Relaxed structures: R-3m RbNdSe2(10-11) on F-43m GaAs(110)

4 cells of RbNdSe2(10-11) on 6 of GaAs(110), with [01-1-1] along [1-10]; the film is strained by +1.3% and −4.1% in the plane and +0.6% along its normal. The learned potential PET-MAD placed the film on the substrate, for up to three pairs of terminations. DFT then relaxed up to 6 Å on each side of the interface, with the rest of the substrate held and the rest of the film rigid, and the same atoms of each slab alone.

The interface (72 As, 72 Ga, 20 Nd, 20 Rb and 40 Se atoms), relaxed in r2SCAN+rVV10:
224
Lattice="-7.9899 0 0 -3.9949 -16.9491 0 0 0 57.6" pbc="T T F"
As -7.998 -15.72 7.142
As -4.003 -15.72 7.142
As -7.998 -10.071 7.142
As -4.003 -10.071 7.142
As -7.998 -4.421 7.142
As -4.003 -4.421 7.142
Ga -9.995 -14.528 7.811
Ga -6 -14.528 7.811
Ga -9.995 -8.879 7.811
Ga -6 -8.879 7.811
Ga -6 -3.229 7.811
Ga -2.005 -3.229 7.811
Ga -7.991 -16.934 9.295
Ga -3.996 -16.934 9.295
Ga -7.991 -11.285 9.295
Ga -3.996 -11.285 9.295
Ga -7.991 -5.635 9.295
Ga -3.996 -5.635 9.295
As -9.99 -12.703 9.395
As -5.995 -12.703 9.395
As -5.995 -7.053 9.395
As -2 -7.053 9.395
As -5.995 -1.403 9.395
As -2 -1.403 9.395
As -7.991 -15.562 11.361
As -3.996 -15.562 11.361
Ga -9.988 -14.138 11.393
Ga -5.992 -14.138 11.393
As -7.991 -9.912 11.361
As -3.996 -9.912 11.361
Ga -9.988 -8.489 11.393
Ga -5.993 -8.489 11.393
As -7.991 -4.263 11.361
As -3.996 -4.263 11.361
Ga -5.992 -2.839 11.393
Ga -1.998 -2.839 11.393
As -9.987 -12.712 13.374
As -5.992 -12.712 13.374
Ga -7.99 -11.299 13.374
Ga -3.995 -11.299 13.374
As -5.992 -7.062 13.374
As -1.998 -7.062 13.374
Ga -7.99 -5.65 13.374
Ga -3.995 -5.65 13.374
As -5.992 -1.412 13.374
As -1.998 -1.412 13.374
Ga -3.995 0 13.374
Ga 0 0 13.374
As -7.99 -15.537 15.372
As -3.995 -15.537 15.372
Ga -9.987 -14.124 15.372
Ga -5.992 -14.124 15.372
As -7.99 -9.887 15.372
As -3.995 -9.887 15.372
Ga -5.992 -8.475 15.372
Ga -1.998 -8.475 15.372
As -7.99 -4.237 15.372
As -3.995 -4.237 15.372
Ga -5.992 -2.825 15.372
Ga -1.998 -2.825 15.372
As -9.987 -12.712 17.369
As -5.992 -12.712 17.369
Ga -7.99 -11.299 17.369
Ga -3.995 -11.299 17.369
As -5.992 -7.062 17.369
As -1.998 -7.062 17.369
Ga -7.99 -5.65 17.369
Ga -3.995 -5.65 17.369
As -5.992 -1.412 17.369
As -1.998 -1.412 17.369
Ga -3.995 0 17.369
Ga 0 0 17.369
As -7.99 -15.537 19.367
As -3.995 -15.537 19.367
Ga -9.987 -14.124 19.367
Ga -5.992 -14.124 19.367
As -7.99 -9.887 19.367
As -3.995 -9.887 19.367
Ga -5.992 -8.475 19.367
Ga -1.998 -8.475 19.367
As -7.99 -4.237 19.367
As -3.995 -4.237 19.367
Ga -5.992 -2.825 19.367
Ga -1.998 -2.825 19.367
As -9.987 -12.712 21.364
As -5.992 -12.712 21.364
Ga -7.99 -11.299 21.364
Ga -3.995 -11.299 21.364
As -5.992 -7.062 21.364
As -1.998 -7.062 21.364
Ga -7.99 -5.65 21.364
Ga -3.995 -5.65 21.364
As -5.992 -1.412 21.364
As -1.998 -1.412 21.364
Ga -3.995 0 21.364
Ga 0 0 21.364
As -7.99 -15.537 23.362
As -3.995 -15.537 23.362
Ga -9.987 -14.124 23.362
Ga -5.992 -14.124 23.362
As -7.99 -9.887 23.362
As -3.995 -9.887 23.362
Ga -5.992 -8.475 23.362
Ga -1.998 -8.475 23.362
As -7.99 -4.237 23.362
As -3.995 -4.237 23.362
Ga -5.992 -2.825 23.362
Ga -1.998 -2.825 23.362
Ga -7.987 -11.304 25.335
Ga -3.984 -11.339 25.297
Ga -3.997 -5.64 25.35
Ga -7.979 -0.027 25.347
Ga -4.004 -0.036 25.343
As -9.979 -12.732 25.363
As -5.992 -12.731 25.351
As -5.998 -7.042 25.363
As -1.987 -7.031 25.363
Ga -7.982 -5.599 25.436
As -5.998 -1.473 25.421
As -1.984 -1.455 25.393
As -3.957 -9.837 27.214
As -8.023 -15.485 27.319
As -7.989 -9.788 27.27
As -4.003 -15.543 27.362
Ga -10.03 -14.082 27.421
Ga -5.995 -14.108 27.386
Ga -5.942 -8.457 27.366
Ga -1.989 -8.385 27.41
As -3.98 -4.232 27.389
Ga -6.031 -2.849 27.512
Ga -1.94 -2.842 27.453
As -7.971 -4.351 27.594
Ga -4.083 -11.567 28.829
Ga -4.034 -0.379 28.848
Ga -8.016 -11.551 28.869
Ga -3.927 -6.155 28.856
Ga -7.999 -0.355 29.031
As -6.034 -12.797 29.438
As -10.073 -12.717 29.49
Ga -7.86 -6.092 29.524
As -2.053 -1.519 29.534
As -5.82 -7.421 29.569
As -1.992 -7.356 29.639
As -5.975 -1.555 29.666
Rb -2.508 -4.22 31.478
Rb -8.133 -13.854 31.801
Se -7.552 -5.806 32.046
Se -5.121 -14.699 32.264
Se -6.526 -10.539 32.282
Se -0.534 -1.832 32.609
Nd -5.517 -8.016 33.151
Nd -4.419 -12.181 33.425
Nd -6.445 -3.507 33.465
Nd -11.376 -16.418 33.607
Se -3.248 -9.549 34.202
Se -4.236 -5.393 34.187
Se -5.044 -1.085 34.334
Se -10.077 -13.784 34.433
Rb -9.334 -6.82 34.857
Rb -7.213 -15.31 35.116
Rb -8.345 -10.938 35.076
Rb -2.308 -2.575 35.234
Se -6.467 -8.178 35.946
Se -5.474 -12.435 36.084
Se -7.442 -3.974 36.106
Se -4.446 -16.675 36.225
Nd -4.238 -9.871 37.004
Nd -5.214 -5.684 36.995
Nd -11.201 -14.102 37.098
Nd -6.188 -1.418 37.095
Se -9 -15.815 38.042
Se -9.999 -11.578 38.042
Se -3.008 -7.34 38.042
Se -4.006 -3.103 38.042
Rb -7.204 -13.054 38.907
Rb -8.203 -8.816 38.907
Rb -1.211 -4.579 38.907
Rb -2.21 -0.342 38.907
Se -4.404 -14.53 39.769
Se -5.402 -10.292 39.769
Se -6.401 -6.055 39.769
Se -7.4 -1.818 39.769
Nd -10.175 -16.156 40.775
Nd -3.184 -11.918 40.775
Nd -4.182 -7.681 40.775
Nd -5.181 -3.444 40.775
Se -8.95 -13.541 41.779
Se -9.949 -9.304 41.779
Se -2.958 -5.066 41.779
Se -3.957 -0.829 41.779
Rb -6.156 -15.017 42.644
Rb -7.154 -10.78 42.644
Rb -8.153 -6.543 42.644
Rb -1.162 -2.305 42.644
Se -11.345 -16.493 43.506
Se -4.354 -12.256 43.506
Se -5.353 -8.018 43.506
Se -6.351 -3.781 43.506
Nd -10.125 -13.882 44.512
Nd -3.134 -9.644 44.512
Nd -4.133 -5.407 44.512
Nd -5.131 -1.17 44.512
Se -7.82 -15.563 45.469
Se -8.829 -11.349 45.487
Se -1.828 -7.089 45.469
Se -2.837 -2.874 45.487
Rb -6.968 -8.558 46.509
Rb -0.976 -0.083 46.509
Rb -6 -12.727 46.583
Rb -7.997 -4.253 46.583
Se -4.109 -9.965 47.33
Se -6.106 -1.49 47.33
Se -11.159 -14.192 47.371
Se -5.166 -5.717 47.371
Nd -8.803 -15.87 48.185
Nd -9.754 -11.58 48.249
Nd -2.811 -7.396 48.185
Nd -3.761 -3.106 48.249
Se -8.775 -9.1 49.349
Se -2.783 -0.626 49.349
Se -7.875 -13.438 49.44
Se -1.882 -4.963 49.44
Rb -5.051 -14.917 50.328
Rb -7.048 -6.442 50.328

The strained slab of R-3m RbNdSe2(10-11) alone (20 Nd, 20 Rb and 40 Se atoms), relaxed in r2SCAN+rVV10:
80
Lattice="-7.9899 0 0 -3.9949 -16.9491 0 0 0 33.6" pbc="T T F"
Rb -8.136 -13.078 7.331
Rb -2.143 -4.603 7.331
Se -5.328 -14.562 8.263
Se -6.409 -10.409 8.333
Se -7.324 -6.087 8.263
Se -8.406 -1.934 8.333
Nd -11.483 -16.424 9.48
Nd -4.451 -12.136 9.534
Nd -5.49 -7.949 9.48
Nd -6.448 -3.661 9.535
Se -10.076 -13.81 10.272
Se -3.15 -9.566 10.331
Se -4.083 -5.336 10.272
Se -5.147 -1.091 10.331
Rb -7.259 -15.302 11.044
Rb -9.256 -6.83 11.042
Rb -8.282 -10.981 11.124
Rb -2.289 -2.507 11.124
Se -4.42 -16.653 12.166
Se -5.424 -12.443 12.184
Se -6.418 -8.178 12.166
Se -7.421 -3.969 12.184
Nd -11.122 -14.111 13.091
Nd -4.148 -9.872 13.097
Nd -5.13 -5.637 13.091
Nd -6.146 -1.397 13.097
Se -8.927 -15.801 14.09
Se -9.925 -11.564 14.09
Se -2.934 -7.327 14.09
Se -3.933 -3.089 14.09
Rb -7.13 -13.04 14.954
Rb -8.129 -8.803 14.954
Rb -1.138 -4.565 14.954
Rb -2.137 -0.328 14.954
Se -4.33 -14.516 15.817
Se -5.329 -10.279 15.817
Se -6.328 -6.041 15.817
Se -7.326 -1.804 15.817
Nd -10.101 -16.142 16.823
Nd -3.11 -11.905 16.823
Nd -4.109 -7.667 16.823
Nd -5.108 -3.43 16.823
Se -8.877 -13.527 17.827
Se -9.876 -9.29 17.827
Se -2.885 -5.053 17.827
Se -3.883 -0.815 17.827
Rb -6.082 -15.003 18.691
Rb -7.081 -10.766 18.691
Rb -8.08 -6.529 18.691
Rb -1.088 -2.292 18.691
Se -11.272 -16.479 19.554
Se -4.281 -12.242 19.554
Se -5.279 -8.005 19.554
Se -6.278 -3.767 19.554
Nd -10.052 -13.868 20.56
Nd -3.061 -9.631 20.56
Nd -4.059 -5.393 20.56
Nd -5.058 -1.156 20.56
Se -7.747 -15.549 21.517
Se -8.755 -11.335 21.535
Se -1.754 -7.075 21.517
Se -2.763 -2.861 21.535
Rb -5.926 -12.714 22.631
Rb -6.895 -8.544 22.557
Rb -7.924 -4.239 22.631
Rb -0.903 -0.069 22.557
Se -11.085 -14.178 23.419
Se -4.036 -9.951 23.377
Se -5.093 -5.704 23.419
Se -6.033 -1.476 23.377
Nd -8.73 -15.856 24.233
Nd -2.738 -7.382 24.233
Nd -9.681 -11.566 24.297
Nd -3.688 -3.092 24.297
Se -8.702 -9.086 25.397
Se -2.709 -0.612 25.397
Se -7.801 -13.424 25.488
Se -1.809 -4.95 25.488
Rb -4.977 -14.903 26.376
Rb -6.975 -6.429 26.376
